Relaxed surfaces of Mg3Se2S (C2)

Miller indices refer to the conventional cell with roughly a = 13.0 Å, b = 5.8 Å, c = 8.2 Å, beta = 108.4°. A slab's termination, or an adsorbate's site, needn't be the most stable one. Unless it was free, the lattice is the bulk crystal's, which may come from another functional.

A (100) slab (12 Mg, 4 S and 8 Se atoms), relaxed in r2SCAN+rVV10 with the first 8 atoms held:
24
Lattice="5.8288 0 0 0 8.2584 0 0 0 24.6514" pbc="T T F"
Mg 5.8 0 11.289
Se 4.368 2.113 11.27
Mg 0.12 4.129 11.289
Se 4.368 6.145 11.308
Mg 2.854 2.128 13.343
S 1.464 4.152 13.348
Mg 2.928 6.127 13.429
Se 1.462 8.233 13.368
Se 4.267 6.153 7
S 4.342 2.105 7.157
Mg 5.413 0.033 7.538
Mg 5.535 4.099 7.603
Mg 2.927 2.132 9.111
Se 1.478 0.008 9.207
S 1.482 4.122 9.244
Mg 2.905 6.128 9.15
Se 4.398 2.082 15.391
Mg 0.045 4.191 15.403
S 4.401 6.175 15.388
Mg 5.815 8.195 15.497
Mg 2.555 2.067 17.109
Mg 2.683 6.193 17.085
Se 1.346 4.17 17.591
Se 1.363 8.22 17.645

A (100) slab (12 Mg, 4 S and 8 Se atoms), relaxed in r2SCAN+rVV10:
24
Lattice="5.8288 0 0 0 8.2584 0 0 0 24.7824" pbc="T T F"
Se 1.427 0.002 7.001
S 1.468 4.129 7.234
Mg 2.627 2.102 7.586
Mg 2.617 6.159 7.603
Mg 0.075 0 9.159
Se 4.445 2.092 9.335
Mg 0.169 4.131 9.265
Se 4.451 6.168 9.335
S 1.528 4.151 11.348
Se 1.521 8.236 11.307
Mg 2.925 2.125 11.423
Mg 2.994 6.133 11.459
Mg 0.079 4.187 13.324
S 4.443 6.169 13.434
Mg 0.01 8.195 13.36
Se 4.435 2.084 13.475
Se 1.536 4.152 15.447
Se 1.531 8.228 15.447
Mg 3.083 6.189 15.517
Mg 2.989 2.061 15.623
Mg 5.531 4.161 17.18
Mg 5.541 8.218 17.197
S 4.383 6.191 17.548
Se 4.342 2.06 17.782

A (10-2) slab (30 Mg, 10 S and 20 Se atoms), relaxed in r2SCAN+rVV10:
60
Lattice="5.8288 0 0 0 24.7325 0 0 0 22.7092" pbc="T T F"
Se 4.394 12.341 6.973
Se 4.405 16.52 7.05
Se 4.393 0.031 7.12
Se 4.405 20.691 7.127
S 4.363 4.076 7.232
S 4.363 8.189 7.159
Mg 3.221 10.223 7.535
Mg 3.156 14.427 7.519
Mg 3.278 6.139 7.599
Mg 3.154 18.596 7.567
Mg 3.153 2.102 7.69
Mg 3.095 22.721 7.677
Mg 5.757 4.022 9.205
Se 1.367 6.141 9.245
Mg 5.705 8.223 9.163
Se 1.361 10.301 9.237
Mg 5.7 12.379 9.157
Mg 5.811 24.727 9.242
S 1.371 2.03 9.319
Se 1.356 14.463 9.282
Mg 5.662 16.525 9.266
Se 1.359 18.596 9.334
Mg 5.721 20.707 9.312
S 1.368 22.687 9.361
Mg 2.772 2.037 11.338
Se 4.309 12.405 11.348
Mg 2.832 22.591 11.337
Se 4.313 4.094 11.359
Mg 2.819 6.186 11.355
Se 4.313 8.278 11.35
Mg 2.772 10.335 11.371
Mg 2.832 14.514 11.373
S 4.306 16.497 11.351
Mg 2.938 18.552 11.355
S 4.306 20.608 11.359
Se 4.309 24.7 11.361
S 1.368 14.418 13.348
S 1.371 10.342 13.39
Mg 5.721 16.398 13.398
Se 1.359 18.509 13.376
Mg 5.662 20.58 13.443
Se 1.356 22.641 13.427
Se 1.361 2.071 13.472
Mg 5.705 4.149 13.546
Se 1.367 6.231 13.464
Mg 5.757 8.35 13.504
Mg 5.811 12.378 13.467
Mg 5.7 24.725 13.552
Mg 3.153 10.27 15.019
Mg 3.095 14.383 15.032
Mg 3.278 6.233 15.11
Mg 3.154 18.508 15.142
Mg 3.221 2.149 15.175
Mg 3.156 22.678 15.191
S 4.363 8.297 15.478
S 4.363 4.183 15.55
Se 4.393 12.341 15.589
Se 4.405 16.414 15.582
Se 4.394 0.031 15.736
Se 4.405 20.585 15.659

A (111) slab (18 Mg, 6 S and 12 Se atoms), relaxed in r2SCAN+rVV10 with the first 12 atoms held:
36
Lattice="7.1397 0 0 -0.0053 10.1082 0 0 0 24.7907" pbc="T T F"
Se 5.945 5.862 11.326
Mg 1.223 6.724 11.284
Mg 3.581 0.091 11.356
S 3.56 2.546 11.381
Mg 5.898 3.304 11.448
Se 1.191 9.287 11.387
S 0 2.511 13.417
Mg 2.322 3.315 13.363
Se 2.366 5.881 13.407
Mg 4.767 6.762 13.405
Mg 0.042 0.053 13.507
Se 4.758 9.315 13.456
Se 1.101 9.256 7.04
Se 3.478 2.655 7.108
S 5.923 5.922 7.226
Mg 3.282 0.22 7.555
Mg 5.71 3.611 7.623
Mg 0.912 6.851 7.657
Mg 4.724 6.683 9.182
Mg 0.037 10.073 9.201
Mg 2.452 3.409 9.32
S 2.398 5.877 9.302
Se 4.753 9.252 9.286
Se 0.038 2.519 9.357
Se 3.568 2.512 15.458
Mg 6.014 3.309 15.488
Se 5.979 5.878 15.481
Mg 1.222 6.813 15.547
S 1.198 9.276 15.488
Mg 3.531 10.062 15.624
Mg 6.854 0.125 17.135
Mg 2.096 3.612 17.186
Mg 4.502 6.965 17.207
S 4.73 9.283 17.57
Se 7.05 2.54 17.68
Se 2.269 6.029 17.739

A (21-1) slab (30 Mg, 10 S and 20 Se atoms), relaxed in r2SCAN+rVV10 with the first 12 atoms held:
60
Lattice="10.1082 0 0 -0.0172 14.2828 0 0 0 22.7228" pbc="T T F"
Se 4.245 1.159 11.338
S 7.598 3.566 11.349
Mg 3.272 5.952 11.341
Mg 6.71 8.321 11.335
Mg 0.002 10.664 11.283
Mg 6.804 1.24 11.44
Mg 10.056 3.664 11.358
S 0.817 5.964 11.371
Se 4.157 8.362 11.367
Se 7.548 10.737 11.362
Mg 3.412 13.012 11.371
Se 0.846 13.073 11.355
Se 4.102 8.489 7.046
Se 0.728 6.084 7.077
Se 7.531 10.804 7.066
Se 0.86 13.105 7.074
S 4.206 1.18 7.217
S 7.494 3.607 7.236
Mg 3.157 6.251 7.541
Mg 6.508 1.497 7.627
Mg 9.816 3.874 7.57
Mg 6.525 8.598 7.57
Mg 9.947 10.911 7.643
Mg 3.257 13.339 7.678
Mg 3.382 2.325 9.175
Mg 3.323 9.576 9.22
Mg 6.67 11.878 9.21
Mg 0.021 14.243 9.188
Se 0.825 2.401 9.284
Mg 6.772 4.674 9.279
Se 4.207 4.75 9.273
Se 7.611 7.101 9.287
Mg 0.073 7.15 9.302
S 0.855 9.491 9.315
S 4.209 11.871 9.342
Se 7.575 14.273 9.328
Se 0.826 2.373 13.397
Se 4.218 4.745 13.4
Mg 6.783 4.683 13.422
Se 7.599 7.113 13.42
Se 0.848 9.505 13.413
S 4.217 11.892 13.4
S 7.568 14.273 13.405
Mg 3.389 2.322 13.495
Mg 0.055 7.073 13.463
Mg 3.406 9.573 13.535
Mg 6.68 11.968 13.489
Mg 10.032 14.246 13.489
Mg 6.61 1.393 15.109
Mg 9.965 3.901 15.149
Mg 3.165 6.3 15.09
Mg 6.469 8.614 15.107
Mg 9.831 10.98 15.117
Mg 3.164 13.302 15.053
S 0.852 6.015 15.48
S 4.153 8.404 15.509
Se 4.192 1.206 15.64
Se 7.544 3.636 15.622
Se 0.753 13.172 15.644
Se 7.414 10.845 15.657
